Relaxed crystal structures

BaCuAs (P213), relaxed in revTPSS:
{"group": "P2_13", "cell": {"a": 6.653}, "sites": [["Ba", "4a", 0.1091, 0.1091, 0.1091], ["Cu", "4a", 0.3936, 0.3936, 0.3936], ["As", "4a", 0.8262, 0.8262, 0.8262]]}

ScAsTe (P213), relaxed in r2SCAN:
{"group": "P2_13", "cell": {"a": 6.836}, "sites": [["Sc", "4a", 0.227, 0.227, 0.227], ["As", "4a", 0.6389, 0.6389, 0.6389], ["Te", "4a", 0.8602, 0.8602, 0.8602]]}
